Relaxed structures from a DFT study of interstitial Al in Al2La (Fd-3m)

They can include metastable forms and reference structures, such as a clean host or a free molecule. Learned potentials proposed many of the starting structures, and made any amorphous part.

A periodic cell (64 Al and 32 La atoms), relaxed in r2SCAN:
96
Lattice="8.1341 8.1341 8.1341 -8.1341 8.1341 8.1341 8.1341 -8.1341 8.1341" pbc="T T T"
Al 1.017 1.017 1.017
La 2.034 -2.034 2.034
La -2.034 2.034 2.034
Al 3.05 1.017 3.05
Al 1.017 3.05 3.05
La 4.067 -4.067 4.067
La 0 0 4.067
La -4.067 4.067 4.067
La 4.067 4.067 4.067
Al 3.05 -1.017 5.084
Al 5.084 1.017 5.084
Al -1.017 3.05 5.084
Al 1.017 5.084 5.084
La 6.101 -2.034 6.101
La 2.034 2.034 6.101
La -2.034 6.101 6.101
La 6.101 6.101 6.101
Al 7.117 -7.117 7.117
Al 5.084 -5.084 7.117
Al 3.05 -3.05 7.117
Al 1.017 -1.017 7.117
Al -1.017 1.017 7.117
Al 7.117 1.017 7.117
Al -3.05 3.05 7.117
Al 5.084 3.05 7.117
Al -5.084 5.084 7.117
Al 3.05 5.084 7.117
Al -7.117 7.117 7.117
Al 1.017 7.117 7.117
La 8.134 -4.067 8.134
La 4.067 0 8.134
La 0 4.067 8.134
La 8.134 4.067 8.134
La -4.067 8.134 8.134
La 4.067 8.134 8.134
Al 5.084 -3.05 9.151
Al 7.117 -1.017 9.151
Al 1.017 1.017 9.151
Al 9.151 1.017 9.151
Al 3.05 3.05 9.151
Al -3.05 5.084 9.151
Al 5.084 5.084 9.151
Al -1.017 7.117 9.151
Al 7.117 7.117 9.151
Al 1.017 9.151 9.151
La 2.033 -2.033 10.168
La 10.168 -2.033 10.168
La -2.034 2.034 10.168
La 6.101 2.034 10.168
La 2.034 6.101 10.168
La -2.034 10.168 10.168
Al 7.117 -3.05 11.184
Al 5.084 -1.017 11.184
Al 3.05 1.017 11.184
Al 11.184 1.017 11.184
Al 1.017 3.05 11.184
Al 9.151 3.05 11.184
Al -1.017 5.084 11.184
Al 7.117 5.084 11.184
Al -3.05 7.117 11.184
Al 5.084 7.117 11.184
Al 3.05 9.151 11.184
Al 1.017 11.184 11.184
La 0 0 12.201
La 8.134 0 12.201
La 4.067 4.067 12.201
La 0 8.134 12.201
Al 3.05 -1.017 13.218
Al 11.184 -1.017 13.218
Al 5.084 1.017 13.218
Al 13.218 1.017 13.218
Al -1.017 3.05 13.218
Al 7.117 3.05 13.218
Al 1.017 5.084 13.218
Al 9.151 5.084 13.218
Al 3.05 7.117 13.218
Al 5.084 9.151 13.218
Al -1.017 11.184 13.218
Al 1.017 13.218 13.218
La 2.034 2.034 14.235
La 10.168 2.034 14.235
La 6.101 6.101 14.235
La 2.034 10.168 14.235
Al 7.117 1.017 15.252
Al 5.084 3.05 15.252
Al 3.05 5.084 15.252
Al 1.017 7.117 15.252
La 8.134 4.067 16.268
La 4.067 8.134 16.268
Al 3.05 3.05 17.285
Al 11.184 3.05 17.285
Al 5.084 5.084 17.285
Al 7.117 7.117 17.285
Al 3.05 11.184 17.285
Al 7.117 5.084 19.319
Al 5.084 7.117 19.319

A periodic cell (65 Al and 32 La atoms), relaxed in r2SCAN:
97
Lattice="8.1341 8.1341 8.1341 -8.1341 8.1341 8.1341 8.1341 -8.1341 8.1341" pbc="T T T"
Al 0.878 0.876 1.047
Al 3.023 0.876 3.192
Al 0.878 3.021 3.193
La 4.068 -4.068 4.07
La -4.067 4.066 4.07
Al 3.029 -1.054 5.122
Al 5.074 1.024 5.086
Al -1.052 3.027 5.122
Al 1.026 5.072 5.086
La 6.06 -2.027 6.096
La 2.027 2.025 6.144
La -2.026 6.059 6.096
La 6.109 6.107 6.145
Al 7.119 -7.11 7.13
Al 5.098 -5.07 7.135
Al 7.082 1.051 7.098
Al 5.069 3.064 7.106
Al -5.068 5.097 7.135
Al 3.066 5.067 7.106
Al -7.108 7.117 7.13
Al 1.053 7.08 7.098
La 4.068 -0.001 8.137
La 0 4.066 8.137
La 8.135 4.066 8.137
La 4.068 8.133 8.137
Al 5.098 -3.067 9.139
Al 7.118 -1.027 9.144
Al -3.065 5.097 9.139
Al -1.025 7.116 9.144
Al 1.053 1.051 9.176
Al 3.066 3.064 9.168
Al 5.069 5.067 9.168
Al 7.082 7.081 9.176
La 6.109 2.025 10.13
La 2.027 6.107 10.13
La 2.075 -2.028 10.178
La -2.026 2.073 10.178
La 10.161 6.059 10.178
La 6.06 10.159 10.178
Al 7.118 -3.062 11.179
Al 5.107 -1.054 11.151
Al 3.061 1.024 11.188
Al 9.188 3.027 11.151
Al 1.026 3.059 11.188
Al -1.052 5.105 11.152
Al 7.11 5.072 11.188
Al -3.06 7.117 11.179
Al 5.074 7.108 11.188
Al 3.028 9.185 11.152
La 8.188 -0.054 12.151
La 4.068 4.066 12.227
La -0.052 8.185 12.152
La 0.053 0.051 12.256
La 8.082 8.08 12.257
Al 5.112 0.876 13.081
Al 7.258 3.021 13.081
Al 0.879 5.111 13.082
Al 3.022 7.254 13.083
Al 3.061 -1.018 13.229
Al 11.195 -1.027 13.221
Al -1.015 3.059 13.229
Al 9.151 5.073 13.229
Al 5.074 9.149 13.229
Al -1.025 11.193 13.22
Al 13.241 1.051 13.257
Al 1.053 13.239 13.256
La 10.209 2.025 14.23
La 2.026 10.207 14.23
La 2.089 2.087 14.292
La 6.047 6.044 14.292
Al 5.466 2.668 14.872
Al 2.671 5.462 14.877
Al 7.258 0.876 15.226
Al 0.878 7.255 15.227
Al 11.171 5.068 15.269
Al 9.151 7.108 15.264
Al 7.109 9.149 15.264
Al 5.069 11.169 15.269
La 4.068 0.021 16.271
La 0.022 4.066 16.271
Al 4.071 4.063 16.272
La 8.113 4.066 16.271
La 4.068 8.111 16.271
Al 9.151 1.024 17.278
Al 11.171 3.064 17.273
Al 7.258 7.255 17.315
Al 1.026 9.149 17.278
Al 3.066 11.169 17.273
Al 2.67 2.669 17.668
Al 5.464 5.464 17.668
La 2.089 6.045 18.25
La 6.047 2.086 18.25
Al 9.151 3.059 19.313
Al 3.061 9.149 19.313
Al 7.257 5.111 19.46
Al 5.112 7.256 19.461
La 4.068 4.066 20.316
